Relaxed structures from a DFT study of S on Ru's site at the I2 stacking fault on (0001) in Ru (P63/mmc)

They can include metastable forms and reference structures, such as a clean host or a free molecule. Learned potentials proposed many of the starting structures, and made any amorphous part.

A guest at one site (Ru143S), relaxed in r2SCAN:
144
Lattice="8.1128 -4.6839 0 0 9.3679 0 -1.3521 -0.7807 25.6536" pbc="T T T"
Ru 6.759 -3.905 2.089
Ru 2.702 -1.563 2.085
Ru 5.408 -1.563 2.089
Ru 1.349 0.779 2.098
Ru 4.054 0.78 2.09
Ru 6.758 0.779 2.091
Ru -0.003 3.121 2.085
Ru 2.702 3.121 2.09
Ru 5.403 3.12 2.087
Ru 1.35 5.465 2.089
Ru 4.054 5.463 2.091
Ru -0.003 7.806 2.089
Ru 4.056 -2.343 4.221
Ru 6.759 -2.344 4.228
Ru -0.002 -0.001 4.218
Ru 2.701 -0.002 4.223
Ru 5.407 -0.002 4.22
Ru 1.349 2.341 4.223
Ru 4.055 2.341 4.231
Ru 6.758 2.341 4.223
Ru -0.001 4.684 4.221
Ru 2.701 4.684 4.22
Ru 5.407 4.682 4.223
Ru 1.349 7.025 4.228
Ru 6.762 -3.906 6.363
Ru 2.699 -1.562 6.352
Ru 5.409 -1.567 6.364
Ru 1.344 0.776 6.362
Ru 4.051 0.775 6.355
Ru 6.759 0.776 6.355
Ru -0.004 3.119 6.352
Ru 2.697 3.121 6.355
Ru 5.399 3.117 6.357
Ru 1.347 5.468 6.364
Ru 4.051 5.466 6.355
Ru -0.002 7.809 6.363
Ru 6.766 -2.351 8.485
Ru 4.055 -2.339 8.462
Ru -0.01 -0.006 8.473
Ru 2.697 -0.007 8.479
Ru 5.414 0.001 8.465
Ru 1.342 2.339 8.479
Ru 4.053 2.34 8.466
Ru 6.755 2.34 8.463
Ru 0.002 4.681 8.462
Ru 2.708 4.688 8.465
Ru 5.404 4.68 8.463
Ru 1.347 7.035 8.485
S 1.763 1.018 10.498
Ru 6.674 -3.928 10.617
Ru 2.735 -1.65 10.625
Ru 5.395 -1.57 10.602
Ru 4.122 0.766 10.627
Ru 6.804 0.785 10.598
Ru 5.403 3.119 10.598
Ru -0.061 3.194 10.625
Ru 2.724 3.186 10.627
Ru 1.338 5.457 10.602
Ru 4.081 5.5 10.598
Ru -0.065 7.743 10.617
Ru 5.424 -3.111 12.841
Ru 4.039 -0.777 12.833
Ru 6.759 -0.792 12.838
Ru 5.395 1.571 12.841
Ru 1.346 3.886 12.833
Ru 4.058 3.887 12.841
Ru 6.789 3.92 12.815
Ru 2.693 6.25 12.838
Ru 0.018 6.252 12.841
Ru 1.353 -0.832 12.86
Ru -0.044 1.588 12.86
Ru 2.739 1.582 12.876
Ru 6.766 -2.348 14.95
Ru 1.35 7.034 14.95
Ru 4.053 -2.345 14.975
Ru -0.001 -0.001 14.974
Ru 2.698 -0.003 14.977
Ru 5.405 0 14.975
Ru 1.346 2.338 14.977
Ru 4.051 2.339 14.956
Ru 6.758 2.341 14.976
Ru -0.004 4.683 14.975
Ru 2.702 4.681 14.975
Ru 5.407 4.682 14.976
Ru 5.409 -3.121 17.083
Ru 1.349 -0.781 17.095
Ru 4.054 -0.781 17.08
Ru 6.758 -0.782 17.082
Ru -0.002 1.559 17.095
Ru 2.702 1.56 17.092
Ru 5.407 1.561 17.084
Ru 1.351 3.901 17.08
Ru 4.056 3.902 17.084
Ru 6.761 3.904 17.078
Ru 0.001 6.245 17.083
Ru 2.701 6.244 17.082
Ru 4.053 -2.346 19.223
Ru 6.755 -2.344 19.218
Ru -0.007 -0.004 19.228
Ru 2.702 -0.003 19.225
Ru 5.405 -0.003 19.225
Ru 1.348 2.341 19.225
Ru 4.053 2.34 19.217
Ru 6.756 2.34 19.224
Ru -0.005 4.683 19.223
Ru 2.699 4.682 19.225
Ru 5.404 4.681 19.224
Ru 1.348 7.023 19.218
Ru 5.405 -3.124 21.358
Ru 1.35 -0.783 21.36
Ru 4.053 -0.783 21.351
Ru 6.757 -0.783 21.355
Ru -0.003 1.56 21.36
Ru 2.702 1.56 21.358
Ru 5.404 1.559 21.356
Ru 1.349 3.901 21.351
Ru 4.052 3.901 21.356
Ru 6.757 3.901 21.351
Ru -0.003 6.243 21.358
Ru 2.701 6.243 21.355
Ru 4.052 -2.344 23.486
Ru 6.756 -2.344 23.481
Ru -0.006 -0.004 23.484
Ru 2.701 -0.002 23.486
Ru 5.403 -0.003 23.488
Ru 1.348 2.34 23.486
Ru 4.052 2.34 23.482
Ru 6.757 2.34 23.485
Ru -0.004 4.682 23.486
Ru 2.699 4.681 23.488
Ru 5.405 4.682 23.485
Ru 1.348 7.023 23.481
Ru 5.407 -3.124 25.615
Ru 1.35 -0.781 25.613
Ru 4.055 -0.781 25.612
Ru 6.759 -0.782 25.614
Ru -0.002 1.56 25.613
Ru 2.703 1.56 25.615
Ru 5.408 1.56 25.615
Ru 1.351 3.902 25.612
Ru 4.055 3.903 25.615
Ru 6.761 3.903 25.609
Ru -0.002 6.245 25.615
Ru 2.702 6.244 25.614

A guest at one site (Ru143S), relaxed in r2SCAN:
144
Lattice="8.1128 -4.6839 0 0 9.3679 0 -1.3521 -0.7807 25.6536" pbc="T T T"
Ru 6.767 -3.9 2.087
Ru 2.709 -1.556 2.095
Ru 5.415 -1.557 2.082
Ru 1.358 0.784 2.086
Ru 4.064 0.786 2.081
Ru 6.768 0.785 2.082
Ru 0.007 3.124 2.095
Ru 2.712 3.126 2.081
Ru 5.42 3.129 2.096
Ru 1.359 5.468 2.082
Ru 4.063 5.469 2.082
Ru 0.006 7.81 2.087
Ru 4.065 -2.336 4.221
Ru 6.77 -2.337 4.219
Ru 0.012 0.007 4.237
Ru 2.716 0.007 4.212
Ru 5.416 0.003 4.216
Ru 1.364 2.348 4.212
Ru 4.067 2.348 4.22
Ru 6.772 2.345 4.217
Ru 0.01 4.688 4.221
Ru 2.711 4.689 4.216
Ru 5.416 4.692 4.217
Ru 1.361 7.031 4.219
Ru 6.786 -3.897 6.337
Ru 5.411 -1.557 6.347
Ru 1.36 0.785 6.331
Ru 5.422 3.13 6.34
Ru 1.358 5.464 6.347
Ru 0.018 7.826 6.337
Ru 2.707 -1.55 6.354
Ru 4.066 0.787 6.35
Ru 6.76 0.776 6.351
Ru 0.011 3.12 6.354
Ru 2.715 3.127 6.35
Ru 4.052 5.466 6.351
Ru 4.069 -2.345 8.465
Ru 6.767 -2.293 8.469
Ru 2.722 0.003 8.465
Ru 5.394 -0.02 8.471
Ru 4.064 2.346 8.463
Ru 6.743 2.321 8.471
Ru 1.364 2.356 8.465
Ru 0.003 4.696 8.465
Ru 2.68 4.681 8.471
Ru 5.382 4.679 8.471
Ru 1.398 7.007 8.469
S -0.366 -0.211 8.763
Ru 6.72 -3.866 10.649
Ru 2.696 -1.557 10.595
Ru 5.4 -1.575 10.612
Ru 4.046 0.794 10.603
Ru 6.759 0.767 10.612
Ru 0 3.113 10.595
Ru 2.71 3.107 10.603
Ru 5.392 3.113 10.623
Ru 1.336 5.464 10.612
Ru 4.044 5.47 10.612
Ru 0.012 7.753 10.649
Ru 1.407 0.812 10.66
Ru 5.401 -3.121 12.827
Ru 1.346 -0.769 12.831
Ru 4.074 -0.775 12.846
Ru 6.758 -0.769 12.841
Ru 0.007 1.55 12.831
Ru 2.677 1.546 12.799
Ru 5.419 1.558 12.843
Ru 1.366 3.916 12.846
Ru 4.059 3.914 12.843
Ru 6.772 3.91 12.845
Ru -0.003 6.238 12.827
Ru 2.713 6.237 12.841
Ru 4.05 -2.34 14.972
Ru 6.756 -2.345 14.973
Ru 0 0 14.974
Ru 2.704 0 14.971
Ru 5.406 -0.001 14.969
Ru 1.352 2.342 14.971
Ru 4.055 2.341 14.975
Ru 6.759 2.34 14.973
Ru -0.002 4.678 14.972
Ru 2.702 4.682 14.969
Ru 5.406 4.684 14.973
Ru 1.347 7.024 14.973
Ru 5.409 -3.121 17.08
Ru 1.354 -0.782 17.081
Ru 4.056 -0.78 17.089
Ru 6.76 -0.781 17.085
Ru -0.001 1.563 17.081
Ru 2.705 1.562 17.078
Ru 5.407 1.561 17.085
Ru 1.353 3.903 17.089
Ru 4.056 3.902 17.085
Ru 6.759 3.902 17.085
Ru 0.002 6.245 17.08
Ru 2.704 6.245 17.085
Ru 4.055 -2.342 19.22
Ru 6.759 -2.345 19.225
Ru -0.003 -0.002 19.218
Ru 2.702 0 19.22
Ru 5.406 -0.001 19.216
Ru 1.351 2.34 19.22
Ru 4.056 2.342 19.225
Ru 6.76 2.342 19.222
Ru -0.001 4.683 19.22
Ru 2.702 4.682 19.216
Ru 5.408 4.683 19.222
Ru 1.349 7.026 19.225
Ru 5.409 -3.121 21.352
Ru 1.354 -0.78 21.353
Ru 4.058 -0.78 21.356
Ru 6.762 -0.78 21.353
Ru 0.001 1.562 21.353
Ru 2.706 1.562 21.351
Ru 5.41 1.561 21.354
Ru 1.354 3.904 21.356
Ru 4.057 3.904 21.354
Ru 6.763 3.905 21.362
Ru 0.002 6.245 21.352
Ru 2.705 6.246 21.353
Ru 4.058 -2.341 23.483
Ru 6.761 -2.341 23.485
Ru 0.001 0.001 23.478
Ru 2.706 0.001 23.483
Ru 5.41 0.001 23.481
Ru 1.354 2.343 23.483
Ru 4.058 2.343 23.485
Ru 6.763 2.343 23.479
Ru 0.001 4.685 23.483
Ru 2.706 4.685 23.481
Ru 5.41 4.685 23.479
Ru 1.353 7.026 23.485
Ru 2.709 -3.119 25.61
Ru 5.416 -3.119 25.607
Ru -1.346 -0.777 25.62
Ru 1.357 -0.777 25.606
Ru 4.063 -0.777 25.613
Ru 0.006 1.564 25.606
Ru 2.713 1.566 25.608
Ru 5.415 1.566 25.606
Ru -1.346 3.905 25.61
Ru 1.358 3.907 25.613
Ru 4.064 3.907 25.606
Ru 0.007 6.25 25.607

A guest at one site (Ru143S), relaxed in r2SCAN:
144
Lattice="8.1128 -4.6839 0 0 9.3679 0 -1.3521 -0.7807 25.6536" pbc="T T T"
Ru 6.758 -3.905 2.086
Ru 2.7 -1.561 2.09
Ru 5.406 -1.564 2.087
Ru 1.348 0.778 2.109
Ru 4.054 0.778 2.087
Ru 6.761 0.779 2.082
Ru -0.002 3.119 2.09
Ru 2.701 3.122 2.087
Ru 5.406 3.121 2.086
Ru 1.348 5.463 2.087
Ru 4.055 5.466 2.082
Ru -0.002 7.805 2.086
Ru 4.06 -2.342 4.212
Ru 6.759 -2.349 4.221
Ru -0.012 -0.007 4.2
Ru 2.693 -0.005 4.226
Ru 5.422 0 4.215
Ru 1.342 2.334 4.226
Ru 4.059 2.344 4.204
Ru 6.756 2.343 4.215
Ru 0.002 4.687 4.212
Ru 2.711 4.695 4.215
Ru 5.407 4.68 4.215
Ru 1.345 7.028 4.221
Ru 6.741 -3.91 6.359
Ru 2.707 -1.624 6.36
Ru 5.4 -1.558 6.361
Ru 4.11 0.787 6.36
Ru 6.801 0.789 6.362
S 1.77 1.022 6.382
Ru 5.407 3.122 6.364
Ru -0.053 3.157 6.36
Ru 2.737 3.166 6.36
Ru 1.351 5.456 6.361
Ru 4.084 5.495 6.362
Ru -0.015 7.793 6.359
Ru 6.759 -2.35 8.474
Ru 4.06 -2.341 8.484
Ru -0.005 -0.003 8.491
Ru 2.691 -0.004 8.47
Ru 5.422 -0.001 8.481
Ru 1.342 2.333 8.47
Ru 4.058 2.343 8.493
Ru 6.757 2.341 8.48
Ru 0.002 4.687 8.484
Ru 2.71 4.696 8.481
Ru 5.406 4.681 8.48
Ru 1.344 7.028 8.474
Ru 6.749 -3.922 10.611
Ru 2.707 -1.561 10.613
Ru 5.393 -1.565 10.605
Ru 1.333 0.77 10.582
Ru 4.055 0.759 10.613
Ru 6.749 0.77 10.613
Ru 0.001 3.125 10.613
Ru 2.685 3.132 10.613
Ru 5.403 3.12 10.609
Ru 1.341 5.453 10.605
Ru 4.041 5.459 10.613
Ru -0.023 7.806 10.611
Ru 5.421 -3.119 12.84
Ru 1.358 -0.785 12.841
Ru 4.059 -0.778 12.833
Ru 6.77 -0.783 12.839
Ru -0.001 1.568 12.841
Ru 2.718 1.569 12.843
Ru 5.406 1.565 12.834
Ru 1.356 3.904 12.833
Ru 4.058 3.899 12.834
Ru 6.767 3.907 12.836
Ru 0.009 6.254 12.84
Ru 2.707 6.255 12.839
Ru 4.052 -2.345 14.972
Ru 6.756 -2.345 14.97
Ru -0.003 -0.002 14.971
Ru 2.699 -0.002 14.968
Ru 5.405 -0.003 14.973
Ru 1.348 2.339 14.968
Ru 4.051 2.339 14.969
Ru 6.755 2.338 14.972
Ru -0.005 4.681 14.972
Ru 2.7 4.682 14.973
Ru 5.403 4.681 14.972
Ru 1.347 7.024 14.97
Ru 5.405 -3.126 17.085
Ru 1.349 -0.781 17.084
Ru 4.053 -0.782 17.081
Ru 6.756 -0.782 17.083
Ru -0.002 1.559 17.084
Ru 2.7 1.559 17.083
Ru 5.406 1.558 17.083
Ru 1.349 3.901 17.081
Ru 4.052 3.902 17.083
Ru 6.758 3.902 17.081
Ru -0.004 6.243 17.085
Ru 2.7 6.242 17.083
Ru 4.05 -2.345 19.221
Ru 6.754 -2.345 19.219
Ru -0.008 -0.004 19.226
Ru 2.698 -0.003 19.221
Ru 5.401 -0.005 19.223
Ru 1.346 2.338 19.221
Ru 4.05 2.338 19.219
Ru 6.754 2.339 19.222
Ru -0.006 4.68 19.221
Ru 2.697 4.68 19.223
Ru 5.403 4.68 19.222
Ru 1.346 7.022 19.219
Ru 5.403 -3.125 21.355
Ru 1.348 -0.783 21.354
Ru 4.051 -0.783 21.355
Ru 6.755 -0.784 21.355
Ru -0.005 1.559 21.354
Ru 2.7 1.559 21.355
Ru 5.403 1.558 21.355
Ru 1.347 3.9 21.355
Ru 4.051 3.9 21.355
Ru 6.757 3.901 21.353
Ru -0.005 6.241 21.355
Ru 2.699 6.242 21.355
Ru 4.051 -2.345 23.484
Ru 6.754 -2.347 23.48
Ru -0.005 -0.003 23.493
Ru 2.697 -0.003 23.482
Ru 5.404 -0.003 23.485
Ru 1.346 2.338 23.482
Ru 4.049 2.337 23.483
Ru 6.755 2.34 23.481
Ru -0.006 4.681 23.484
Ru 2.699 4.681 23.485
Ru 5.404 4.68 23.481
Ru 1.345 7.023 23.48
Ru 5.408 -3.124 25.618
Ru 1.349 -0.783 25.614
Ru 4.053 -0.782 25.611
Ru 6.758 -0.783 25.61
Ru -0.004 1.56 25.614
Ru 2.7 1.559 25.618
Ru 5.407 1.56 25.611
Ru 1.349 3.901 25.611
Ru 4.054 3.902 25.611
Ru 6.76 3.903 25.611
Ru -0.002 6.246 25.618
Ru 2.701 6.244 25.61

A guest at one site (Ru143S), relaxed in r2SCAN:
144
Lattice="8.1128 -4.6839 0 0 9.3679 0 -1.3521 -0.7807 25.6536" pbc="T T T"
S 7.744 4.471 0.19
Ru 6.742 -3.886 2.105
Ru 2.71 -1.556 2.086
Ru 5.407 -1.565 2.097
Ru 1.355 0.782 2.086
Ru 4.054 0.786 2.092
Ru 6.756 0.772 2.097
Ru 0.008 3.125 2.086
Ru 2.708 3.118 2.092
Ru 5.402 3.119 2.104
Ru 1.348 5.465 2.097
Ru 4.046 5.465 2.097
Ru 0.005 7.782 2.105
Ru 4.059 -2.339 4.224
Ru 6.765 -2.333 4.236
Ru 0.004 0.002 4.212
Ru 2.702 0 4.217
Ru 5.408 -0.002 4.227
Ru 1.351 2.34 4.217
Ru 4.058 2.343 4.226
Ru 6.759 2.34 4.233
Ru 0.004 4.684 4.224
Ru 2.702 4.685 4.227
Ru 5.406 4.683 4.233
Ru 1.362 7.025 4.236
Ru 6.761 -3.902 6.363
Ru 2.705 -1.558 6.36
Ru 5.407 -1.56 6.365
Ru 1.351 0.78 6.365
Ru 4.054 0.779 6.361
Ru 6.76 0.779 6.365
Ru 0.003 3.121 6.36
Ru 2.702 3.122 6.361
Ru 5.409 3.123 6.362
Ru 1.353 5.462 6.365
Ru 4.055 5.465 6.365
Ru 0.001 7.806 6.363
Ru 4.057 -2.341 8.476
Ru 6.763 -2.34 8.477
Ru 0.001 0.001 8.47
Ru 2.706 0.001 8.476
Ru 5.409 0.001 8.473
Ru 1.354 2.343 8.476
Ru 4.059 2.344 8.475
Ru 6.763 2.344 8.475
Ru 0.001 4.684 8.476
Ru 2.705 4.684 8.473
Ru 5.411 4.685 8.475
Ru 1.355 7.027 8.477
Ru 6.753 -3.905 10.607
Ru 2.695 -1.566 10.606
Ru 5.402 -1.565 10.606
Ru 1.346 0.777 10.612
Ru 4.05 0.777 10.606
Ru 6.755 0.778 10.608
Ru -0.009 3.117 10.606
Ru 2.698 3.119 10.606
Ru 5.399 3.117 10.606
Ru 1.345 5.461 10.606
Ru 4.051 5.461 10.608
Ru -0.006 7.801 10.607
Ru 5.417 -3.115 12.835
Ru 1.363 -0.774 12.834
Ru 4.07 -0.772 12.838
Ru 6.772 -0.772 12.836
Ru 0.011 1.568 12.834
Ru 2.711 1.565 12.833
Ru 5.421 1.567 12.835
Ru 1.366 3.911 12.838
Ru 4.067 3.911 12.835
Ru 6.776 3.912 12.845
Ru 0.01 6.249 12.835
Ru 2.718 6.25 12.836
Ru 4.059 -2.34 14.968
Ru 6.764 -2.34 14.969
Ru 0.002 0.001 14.967
Ru 2.707 0.001 14.968
Ru 5.411 0.002 14.968
Ru 1.355 2.344 14.968
Ru 4.06 2.344 14.969
Ru 6.763 2.344 14.966
Ru 0.003 4.685 14.968
Ru 2.707 4.685 14.968
Ru 5.411 4.685 14.966
Ru 1.355 7.028 14.969
Ru 5.414 -3.119 17.076
Ru 1.356 -0.778 17.076
Ru 4.061 -0.778 17.081
Ru 6.765 -0.779 17.079
Ru 0.004 1.563 17.076
Ru 2.712 1.566 17.079
Ru 5.414 1.564 17.077
Ru 1.357 3.906 17.081
Ru 4.062 3.906 17.077
Ru 6.766 3.906 17.091
Ru 0.006 6.248 17.076
Ru 2.708 6.248 17.079
Ru 4.06 -2.34 19.215
Ru 6.764 -2.343 19.227
Ru 0.003 0.002 19.219
Ru 2.708 0.002 19.214
Ru 5.412 0.002 19.216
Ru 1.356 2.344 19.214
Ru 4.064 2.346 19.227
Ru 6.765 2.343 19.218
Ru 0.003 4.686 19.215
Ru 2.708 4.686 19.216
Ru 5.412 4.687 19.218
Ru 1.353 7.029 19.227
Ru 1.36 -0.777 21.347
Ru 4.061 -0.78 21.346
Ru 0.007 1.566 21.347
Ru 1.355 3.907 21.346
Ru 5.413 -3.121 21.354
Ru 6.767 -0.778 21.352
Ru 2.71 1.565 21.35
Ru 5.416 1.563 21.351
Ru 4.062 3.908 21.351
Ru 6.769 3.908 21.368
Ru 0.004 6.249 21.354
Ru 2.71 6.25 21.352
Ru 4.057 -2.339 23.472
Ru 6.769 -2.346 23.481
Ru 0.009 0.005 23.456
Ru 2.713 0.007 23.473
Ru 5.406 -0.006 23.476
Ru 1.362 2.346 23.473
Ru 4.065 2.347 23.467
Ru 6.778 2.358 23.469
Ru 0.003 4.683 23.472
Ru 2.698 4.685 23.476
Ru 5.431 4.691 23.469
Ru 1.353 7.035 23.481
Ru 2.718 -3.123 25.609
Ru 5.409 -3.063 25.607
Ru 1.382 -0.775 25.602
Ru 4.037 -0.803 25.611
Ru 5.388 1.533 25.608
Ru 0.019 1.584 25.602
Ru 2.711 1.565 25.608
Ru -1.346 3.916 25.609
Ru 1.323 3.897 25.611
Ru 4.021 3.9 25.608
Ru 0.052 6.216 25.607

A guest at one site (Ru143S), relaxed in r2SCAN:
144
Lattice="8.1128 -4.6839 0 0 9.3679 0 -1.3521 -0.7807 25.6536" pbc="T T T"
Ru 6.762 -3.902 2.086
Ru 2.705 -1.56 2.084
Ru 5.411 -1.561 2.088
Ru 1.352 0.781 2.097
Ru 4.056 0.782 2.086
Ru 6.761 0.782 2.09
Ru 0.001 3.124 2.084
Ru 2.706 3.123 2.086
Ru 5.406 3.122 2.086
Ru 1.352 5.468 2.088
Ru 4.057 5.466 2.09
Ru 0 7.808 2.085
Ru 4.06 -2.341 4.22
Ru 6.763 -2.34 4.231
Ru 0.002 0.003 4.218
Ru 2.707 0.003 4.22
Ru 5.411 0.001 4.219
Ru 1.353 2.344 4.219
Ru 4.056 2.344 4.231
Ru 6.76 2.344 4.22
Ru 0.002 4.687 4.219
Ru 2.705 4.687 4.217
Ru 5.41 4.685 4.219
Ru 1.353 7.03 4.23
Ru 6.767 -3.906 6.362
Ru 2.704 -1.557 6.353
Ru 5.411 -1.563 6.363
Ru 1.349 0.783 6.361
Ru 4.053 0.778 6.358
Ru 6.76 0.779 6.354
Ru 0.004 3.121 6.358
Ru 2.698 3.123 6.359
Ru 5.401 3.121 6.357
Ru 1.35 5.472 6.36
Ru 4.058 5.467 6.354
Ru -0.002 7.814 6.359
Ru 4.06 -2.347 8.466
Ru 6.77 -2.346 8.483
Ru 0.002 0.019 8.472
Ru 2.692 0.005 8.461
Ru 5.416 0.003 8.466
Ru 1.338 2.337 8.468
Ru 4.04 2.341 8.471
Ru 6.754 2.339 8.46
Ru 0.005 4.688 8.458
Ru 2.706 4.695 8.46
Ru 5.41 4.679 8.458
Ru 1.346 7.042 8.472
Ru 6.684 -3.909 10.612
Ru 2.734 -1.642 10.61
Ru 5.408 -1.569 10.604
Ru 4.125 0.781 10.612
Ru 6.814 0.76 10.599
Ru 5.393 3.119 10.597
Ru -0.04 3.178 10.612
Ru 2.716 3.201 10.609
Ru 4.092 5.411 10.598
Ru 1.337 5.463 10.597
Ru -0.072 7.739 10.609
S 1.806 0.502 10.828
Ru 5.418 -3.1 12.836
Ru 1.343 -0.8 12.845
Ru 4.072 -0.779 12.846
Ru 6.752 -0.785 12.834
Ru 5.407 1.575 12.842
Ru 1.353 3.891 12.818
Ru 4.055 3.892 12.836
Ru 6.779 3.923 12.818
Ru 0.019 6.268 12.839
Ru 2.7 6.253 12.843
Ru -0.051 1.599 12.866
Ru 2.727 1.593 12.853
Ru 4.051 -2.344 14.972
Ru 6.766 -2.346 14.956
Ru -0.002 0.001 14.97
Ru 2.702 0.001 14.976
Ru 5.407 0.003 14.973
Ru 1.349 2.342 14.971
Ru 4.056 2.34 14.961
Ru 6.762 2.343 14.973
Ru -0.001 4.686 14.972
Ru 2.703 4.681 14.973
Ru 5.405 4.682 14.972
Ru 1.353 7.025 14.962
Ru 5.409 -3.121 17.08
Ru 1.351 -0.78 17.087
Ru 4.057 -0.781 17.082
Ru 6.761 -0.781 17.079
Ru 0.001 1.56 17.096
Ru 2.703 1.56 17.088
Ru 5.41 1.562 17.086
Ru 1.353 3.903 17.078
Ru 4.058 3.902 17.083
Ru 6.763 3.905 17.077
Ru 0.003 6.246 17.083
Ru 2.704 6.244 17.087
Ru 4.055 -2.345 19.22
Ru 6.757 -2.343 19.218
Ru -0.004 -0.003 19.224
Ru 2.703 -0.002 19.223
Ru 5.407 -0.002 19.222
Ru 1.35 2.343 19.222
Ru 4.054 2.341 19.217
Ru 6.759 2.341 19.221
Ru -0.003 4.683 19.223
Ru 2.701 4.683 19.224
Ru 5.407 4.682 19.223
Ru 1.349 7.024 19.219
Ru 5.408 -3.123 21.356
Ru 1.352 -0.781 21.355
Ru 4.056 -0.781 21.351
Ru 6.759 -0.781 21.354
Ru -0.001 1.561 21.358
Ru 2.704 1.561 21.356
Ru 5.406 1.561 21.355
Ru 1.351 3.903 21.35
Ru 4.054 3.903 21.355
Ru 6.76 3.902 21.351
Ru -0.001 6.245 21.358
Ru 2.703 6.245 21.355
Ru 4.055 -2.342 23.483
Ru 6.759 -2.342 23.481
Ru -0.003 -0.001 23.485
Ru 2.703 0 23.485
Ru 5.405 -0.001 23.486
Ru 1.351 2.342 23.483
Ru 4.054 2.342 23.482
Ru 6.759 2.342 23.483
Ru -0.002 4.684 23.485
Ru 2.701 4.683 23.486
Ru 5.407 4.684 23.485
Ru 1.35 7.025 23.482
Ru 5.41 -3.121 25.614
Ru -1.349 -0.778 25.608
Ru 1.354 -0.78 25.609
Ru 4.058 -0.779 25.611
Ru 6.761 -0.78 25.613
Ru 0.002 1.562 25.611
Ru 2.706 1.563 25.614
Ru 5.411 1.562 25.614
Ru 1.354 3.905 25.612
Ru 4.058 3.905 25.614
Ru 0.001 6.247 25.614
Ru 2.705 6.246 25.613

A guest at one site (Ru143S), relaxed in r2SCAN:
144
Lattice="8.1128 -4.6839 0 0 9.3679 0 -1.3521 -0.7807 25.6536" pbc="T T T"
Ru 6.761 -3.905 2.087
Ru 2.704 -1.559 2.094
Ru 5.409 -1.561 2.082
Ru 1.353 0.779 2.086
Ru 4.057 0.781 2.081
Ru 6.762 0.78 2.08
Ru 0.002 3.118 2.094
Ru 2.707 3.122 2.081
Ru 5.412 3.125 2.094
Ru 1.353 5.463 2.082
Ru 4.058 5.464 2.08
Ru 0 7.807 2.085
Ru 4.059 -2.342 4.22
Ru 6.762 -2.342 4.213
Ru 0.003 -0.004 4.237
Ru 2.707 0.001 4.221
Ru 5.41 0.003 4.215
Ru 1.357 2.341 4.215
Ru 4.06 2.342 4.219
Ru 6.764 2.338 4.213
Ru 0.004 4.682 4.22
Ru 2.709 4.685 4.214
Ru 5.412 4.686 4.223
Ru 1.357 7.024 4.209
Ru 6.769 -3.921 6.338
Ru 5.405 -1.552 6.349
Ru 1.347 0.761 6.341
Ru 4.059 0.781 6.346
Ru -0.001 3.113 6.339
Ru 2.707 3.131 6.35
Ru 1.352 5.458 6.349
Ru 4.053 5.465 6.347
Ru 0 7.804 6.327
Ru 2.695 -1.565 6.354
Ru 6.762 0.774 6.35
Ru 5.418 3.12 6.355
Ru 4.067 -2.343 8.464
Ru 6.752 -2.306 8.471
Ru 2.75 -0.023 8.469
Ru 5.401 0.034 8.47
Ru 4.048 2.341 8.462
Ru 6.759 2.335 8.465
Ru 1.364 2.377 8.471
Ru 0.002 4.683 8.463
Ru 2.715 4.716 8.47
Ru 5.37 4.662 8.469
Ru 1.358 7.018 8.464
S -0.01 0.432 8.749
Ru 6.701 -3.891 10.645
Ru 2.684 -1.569 10.594
Ru 5.391 -1.561 10.61
Ru 1.396 0.79 10.642
Ru 4.04 0.789 10.613
Ru 6.767 0.772 10.604
Ru -0.011 3.131 10.623
Ru 2.707 3.121 10.611
Ru 5.407 3.115 10.595
Ru 1.33 5.458 10.602
Ru 4.055 5.471 10.612
Ru -0.007 7.736 10.662
Ru 5.408 -3.105 12.825
Ru 1.344 -0.763 12.828
Ru 4.075 -0.764 12.842
Ru 6.761 -0.767 12.84
Ru 0.007 1.565 12.843
Ru 2.708 1.577 12.819
Ru 5.413 1.563 12.844
Ru 1.367 3.917 12.841
Ru 4.054 3.92 12.841
Ru 6.78 3.919 12.832
Ru 2.717 6.246 12.843
Ru 0.004 6.285 12.805
Ru 4.05 -2.335 14.971
Ru 6.756 -2.339 14.972
Ru -0.001 0.003 14.973
Ru 2.702 0.006 14.97
Ru 5.407 0.004 14.968
Ru 1.352 2.348 14.971
Ru 4.056 2.347 14.971
Ru 6.76 2.344 14.97
Ru -0.002 4.685 14.973
Ru 2.7 4.688 14.968
Ru 5.407 4.69 14.971
Ru 1.347 7.027 14.971
Ru 5.408 -3.119 17.078
Ru 1.353 -0.779 17.08
Ru 4.055 -0.776 17.086
Ru 6.76 -0.776 17.085
Ru -0.001 1.566 17.082
Ru 2.704 1.565 17.077
Ru 5.408 1.565 17.085
Ru 1.35 3.908 17.088
Ru 4.056 3.907 17.083
Ru 6.757 3.906 17.081
Ru 0 6.248 17.079
Ru 2.703 6.249 17.086
Ru 4.053 -2.34 19.219
Ru 6.757 -2.343 19.222
Ru -0.005 0 19.217
Ru 2.701 0.002 19.22
Ru 5.405 0 19.215
Ru 1.349 2.342 19.219
Ru 4.054 2.344 19.221
Ru 6.758 2.344 19.221
Ru -0.003 4.685 19.222
Ru 2.7 4.684 19.214
Ru 5.405 4.685 19.222
Ru 1.347 7.028 19.223
Ru 5.406 -3.12 21.351
Ru 1.351 -0.779 21.352
Ru 4.055 -0.779 21.355
Ru 6.759 -0.78 21.353
Ru -0.001 1.563 21.353
Ru 2.703 1.563 21.35
Ru 5.407 1.562 21.354
Ru 1.352 3.905 21.355
Ru 4.054 3.904 21.353
Ru 6.76 3.905 21.361
Ru -0.001 6.246 21.351
Ru 2.702 6.247 21.353
Ru 4.054 -2.341 23.482
Ru 6.758 -2.343 23.482
Ru -0.002 0 23.477
Ru 2.702 0.001 23.482
Ru 5.407 0 23.48
Ru 1.351 2.342 23.482
Ru 4.054 2.343 23.484
Ru 6.759 2.343 23.479
Ru -0.002 4.684 23.483
Ru 2.702 4.684 23.48
Ru 5.407 4.684 23.479
Ru 1.349 7.026 23.484
Ru 2.705 -3.121 25.609
Ru 5.412 -3.121 25.606
Ru -1.35 -0.778 25.62
Ru 1.353 -0.779 25.605
Ru 4.058 -0.78 25.612
Ru 6.762 -0.781 25.609
Ru 0.002 1.562 25.606
Ru 2.708 1.564 25.608
Ru 5.411 1.564 25.606
Ru 1.354 3.905 25.612
Ru 4.059 3.905 25.606
Ru 0.003 6.247 25.606
